Relaxed structures: P-3m1 Sc2C(0001) on P42/mnm Ti2N(111)

7 cells of Sc2C(0001) on 2 of Ti2N(111), with [1-100] along [01-1]; the film is strained by +0.8% and −4.5% in the plane and +0.6% along its normal. The learned potential PET-MAD placed the film on the substrate, for up to three pairs of terminations. DFT then relaxed up to 6 Å on each side of the interface, with the rest of the substrate held and the rest of the film rigid, and the same atoms of each slab alone.

The interface (21 C, 24 N, 42 Sc and 48 Ti atoms), relaxed in r2SCAN+rVV10:
135
Lattice="5.7861 0 0 2.6261 11.1323 0 0 0 40.96" pbc="T T F"
N 3.424 1.782 6.701
N 1.844 7.348 6.701
Ti 5.054 0.558 6.754
Ti 3.474 6.124 6.754
Ti 4.633 3.404 6.945
Ti 3.053 8.97 6.945
Ti 2.204 0.171 6.952
Ti 6.41 5.737 6.952
Ti 1.793 3.01 7.081
Ti 5.999 8.577 7.081
N 4.751 5.155 7.99
N 3.171 10.721 7.99
Ti 3.492 1.736 8.933
Ti 1.912 7.302 8.933
Ti 0.593 1.324 9.124
N 1.827 2.99 9.114
Ti 3.09 4.635 9.12
Ti 4.799 6.89 9.124
N 6.033 8.556 9.114
Ti 7.296 10.201 9.12
Ti 5.983 4.22 9.336
Ti 4.403 9.786 9.336
N 4.739 0.792 10.276
N 3.159 6.358 10.276
Ti 1.914 2.926 11.185
Ti 6.121 8.492 11.185
Ti 3.095 0.255 11.403
Ti 4.806 2.52 11.403
N 6.053 4.17 11.403
Ti 1.515 5.822 11.403
Ti 3.225 8.086 11.403
N 4.473 9.737 11.403
Ti 4.407 5.414 11.616
Ti 2.828 10.98 11.616
N 3.16 1.984 12.545
N 7.366 7.551 12.545
Ti 6.119 4.121 13.474
Ti 4.538 9.687 13.474
Ti 1.514 1.449 13.687
Ti 3.225 3.713 13.687
N 4.473 5.364 13.687
Ti 5.721 7.015 13.687
Ti 7.431 9.28 13.687
N 2.893 10.931 13.687
Ti 4.407 1.043 13.894
Ti 2.826 6.618 13.913
N 1.575 3.186 14.825
N 5.797 8.733 14.822
Ti 4.525 5.327 15.752
Ti 2.943 10.879 15.766
Ti 5.843 10.481 15.938
N 4.475 0.997 15.962
Ti 5.69 2.661 15.962
Ti 1.642 4.91 16.008
N 2.907 6.562 15.986
Ti 4.16 8.219 16.006
Ti 2.808 2.239 16.173
Ti 7.067 7.818 16.194
N 5.732 4.375 17.097
N 4.245 9.935 17.104
Ti 4.487 0.888 18.018
Ti 1.657 0.58 18.082
Ti 3.032 6.577 18.058
Ti 4.023 3.862 18.186
Ti 5.877 6.061 18.218
Ti 2.583 9.436 18.164
Ti 1.165 3.321 18.305
N 2.851 2.183 18.415
Ti 5.628 9.073 18.376
N 7.139 7.698 18.457
N 4.197 5.552 19.444
N 6.799 10.359 19.443
Sc 2.357 5.414 20.828
Sc 5.303 0.623 20.858
Sc 2.387 2.28 20.864
Sc 5.226 3.986 20.875
Sc 4.956 7.067 20.904
Sc 7.828 8.687 20.884
Sc 5.079 10.263 20.946
C 6.241 2.306 22.102
C 3.289 3.887 22.126
C 6.116 5.511 22.139
C 3.127 7.079 22.13
C 3.354 0.737 22.153
C 5.991 8.664 22.185
C 3.076 10.239 22.181
Sc 4.33 2.319 23.336
Sc 1.367 3.909 23.331
Sc 1.422 0.737 23.36
Sc 4.193 5.498 23.374
Sc 7.026 7.074 23.359
Sc 4.071 8.671 23.388
Sc 6.965 10.268 23.406
Sc 3.269 0.711 26.427
Sc 6.124 2.302 26.427
Sc 3.193 3.892 26.427
Sc 6.048 5.482 26.427
Sc 3.116 7.073 26.427
Sc 5.971 8.663 26.427
Sc 3.04 10.253 26.427
C 1.345 0.718 27.676
C 4.2 2.308 27.676
C 1.268 3.899 27.676
C 4.123 5.489 27.676
C 6.978 7.079 27.676
C 4.047 8.67 27.676
C 6.902 10.26 27.676
Sc 5.207 0.729 28.923
Sc 2.276 2.319 28.923
Sc 5.131 3.909 28.923
Sc 2.2 5.5 28.923
Sc 5.054 7.09 28.923
Sc 2.123 8.68 28.923
Sc 4.978 10.271 28.923
Sc 1.105 0.35 31.873
Sc 3.96 1.941 31.873
Sc 1.029 3.531 31.873
Sc 3.883 5.121 31.873
Sc 6.738 6.712 31.873
Sc 3.807 8.302 31.873
Sc 6.662 9.892 31.873
C 4.968 0.359 33.149
C 2.037 1.95 33.149
C 4.891 3.54 33.149
C 1.96 5.13 33.149
C 4.815 6.721 33.149
C 7.67 8.311 33.149
C 4.739 9.901 33.149
Sc 3.046 0.37 34.347
Sc 5.901 1.961 34.347
Sc 2.97 3.551 34.347
Sc 5.825 5.141 34.347
Sc 2.894 6.732 34.347
Sc 5.749 8.322 34.347
Sc 2.817 9.912 34.347

The strained slab of P-3m1 Sc2C(0001) alone (21 C and 42 Sc atoms), relaxed in r2SCAN+rVV10:
63
Lattice="5.7861 0 0 2.6261 11.1323 0 0 0 26.88" pbc="T T F"
Sc 5.785 0.833 6.747
Sc 2.854 2.423 6.747
Sc 5.709 4.013 6.747
Sc 2.778 5.604 6.747
Sc 5.633 7.194 6.747
Sc 2.701 8.785 6.747
Sc 5.556 10.375 6.747
C 3.869 0.841 7.876
C 0.938 2.431 7.876
C 3.792 4.022 7.876
C 6.647 5.612 7.876
C 3.716 7.202 7.876
C 6.571 8.793 7.876
C 3.64 10.383 7.876
Sc 1.938 0.841 9.207
Sc 4.793 2.432 9.207
Sc 1.862 4.022 9.207
Sc 4.716 5.612 9.207
Sc 1.785 7.203 9.207
Sc 4.64 8.793 9.207
Sc 7.495 10.383 9.207
Sc 3.705 0.651 12.201
Sc 0.774 2.241 12.201
Sc 3.629 3.831 12.201
Sc 6.484 5.422 12.201
Sc 3.553 7.012 12.201
Sc 6.408 8.602 12.201
Sc 3.477 10.193 12.201
C 1.781 0.657 13.45
C 4.636 2.248 13.45
C 1.705 3.838 13.45
C 4.56 5.428 13.45
C 7.415 7.019 13.45
C 4.484 8.609 13.45
C 7.338 10.199 13.45
Sc 5.643 0.668 14.697
Sc 2.712 2.258 14.697
Sc 5.567 3.849 14.697
Sc 2.636 5.439 14.697
Sc 5.491 7.029 14.697
Sc 2.56 8.62 14.697
Sc 5.415 10.21 14.697
Sc 1.541 0.29 17.647
Sc 4.396 1.88 17.647
Sc 1.465 3.47 17.647
Sc 4.32 5.061 17.647
Sc 7.175 6.651 17.647
Sc 4.244 8.241 17.647
Sc 7.099 9.832 17.647
C 5.404 0.299 18.923
C 2.473 1.889 18.923
C 5.328 3.479 18.923
C 2.397 5.07 18.923
C 5.252 6.66 18.923
C 2.321 8.25 18.923
C 5.175 9.841 18.923
Sc 3.483 0.31 20.121
Sc 0.552 1.9 20.121
Sc 3.406 3.49 20.121
Sc 6.261 5.081 20.121
Sc 3.33 6.671 20.121
Sc 6.185 8.261 20.121
Sc 3.254 9.852 20.121

The interface (21 C, 24 N, 42 Sc and 48 Ti atoms), relaxed in r2SCAN+rVV10:
135
Lattice="5.7861 0 0 2.6261 11.1323 0 0 0 43.2" pbc="T T F"
N 6.295 3.985 7.465
N 4.715 9.551 7.465
N 3.46 1.754 8.182
N 1.88 7.32 8.182
Ti 5.033 0.563 8.265
Ti 3.453 6.129 8.265
Ti 2.226 0.092 8.401
Ti 4.722 3.398 8.402
Ti 6.432 5.658 8.401
Ti 3.142 8.964 8.402
Ti 1.82 2.997 8.478
Ti 6.026 8.563 8.478
N 4.766 5.144 9.469
N 3.186 10.71 9.469
Ti 3.495 1.729 10.395
Ti 1.916 7.296 10.395
Ti 0.589 1.337 10.581
N 1.834 2.984 10.563
Ti 3.078 4.633 10.581
Ti 4.795 6.904 10.581
N 6.04 8.55 10.563
Ti 7.285 10.199 10.581
Ti 5.988 4.221 10.851
Ti 4.408 9.787 10.851
N 4.741 0.792 11.747
N 3.161 6.358 11.747
Ti 1.912 2.927 12.663
Ti 6.119 8.493 12.663
Ti 3.095 0.255 12.876
Ti 4.806 2.52 12.876
N 6.053 4.17 12.876
Ti 1.515 5.822 12.876
Ti 3.225 8.086 12.876
N 4.473 9.737 12.876
Ti 4.407 5.414 13.089
Ti 2.828 10.98 13.089
N 3.16 1.984 14.018
N 7.366 7.551 14.018
Ti 6.119 4.121 14.947
Ti 4.538 9.687 14.947
Ti 1.515 1.453 15.143
Ti 5.726 7.012 15.146
N 2.89 10.932 15.148
Ti 3.227 3.703 15.154
N 4.47 5.363 15.151
Ti 7.437 9.268 15.157
Ti 4.403 1.036 15.368
Ti 2.825 6.604 15.372
N 1.584 3.173 16.286
N 5.789 8.739 16.285
Ti 4.535 5.313 17.224
Ti 2.966 10.909 17.219
N 4.478 0.986 17.427
Ti 5.706 2.654 17.439
N 2.904 6.546 17.436
Ti 4.12 8.224 17.436
Ti 1.641 4.902 17.452
Ti 5.846 10.463 17.463
Ti 7.014 7.788 17.647
Ti 2.814 2.22 17.654
N 5.78 4.356 18.566
N 4.182 9.943 18.561
Ti 4.523 0.971 19.474
Ti 2.965 6.572 19.48
Ti 2.47 9.425 19.547
Ti 4.113 3.787 19.632
Ti 5.919 6.082 19.59
Ti 1.69 0.528 19.656
Ti 1.279 3.385 19.821
Ti 5.419 8.881 19.787
N 2.889 2.166 19.873
N 7.102 7.749 19.955
Sc 2.835 2.033 22.291
Sc 2.645 8.359 22.343
Sc 5.765 0.41 22.363
Sc 5.65 3.619 22.428
Sc 2.735 5.17 22.376
Sc 5.551 6.763 22.413
Sc 5.503 10.019 22.438
C 1.884 0.427 23.617
C 4.721 1.988 23.596
C 1.801 3.593 23.602
C 1.716 6.769 23.581
C 4.566 8.369 23.609
C 7.447 9.943 23.622
C 4.648 5.196 23.679
Sc 0.866 1.996 24.846
Sc 6.489 8.352 24.848
Sc 3.806 0.411 24.855
Sc 3.707 3.573 24.857
Sc 6.58 5.177 24.874
Sc 3.619 6.78 24.862
Sc 3.558 9.954 24.863
Sc 1.995 0.428 27.902
Sc 4.85 2.018 27.902
Sc 1.919 3.609 27.902
Sc 4.774 5.199 27.902
Sc 1.843 6.789 27.902
Sc 4.697 8.38 27.902
Sc 7.552 9.97 27.902
C 3.919 0.421 29.152
C 0.988 2.012 29.152
C 3.843 3.602 29.152
C 6.698 5.192 29.152
C 3.767 6.783 29.152
C 6.621 8.373 29.152
C 3.69 9.963 29.152
Sc 5.843 0.411 30.398
Sc 2.912 2.001 30.398
Sc 5.767 3.591 30.398
Sc 2.836 5.182 30.398
Sc 5.69 6.772 30.398
Sc 2.759 8.362 30.398
Sc 5.614 9.953 30.398
Sc 4.159 0.789 33.349
Sc 1.228 2.379 33.349
Sc 4.083 3.97 33.349
Sc 6.938 5.56 33.349
Sc 4.006 7.15 33.349
Sc 6.861 8.741 33.349
Sc 3.93 10.331 33.349
C 0.296 0.78 34.625
C 3.151 2.37 34.625
C 6.006 3.96 34.625
C 3.075 5.551 34.625
C 5.93 7.141 34.625
C 2.998 8.732 34.625
C 5.853 10.322 34.625
Sc 2.218 0.769 35.823
Sc 5.073 2.359 35.823
Sc 2.141 3.95 35.823
Sc 4.996 5.54 35.823
Sc 2.065 7.13 35.823
Sc 4.92 8.72 35.823
Sc 7.775 10.311 35.823
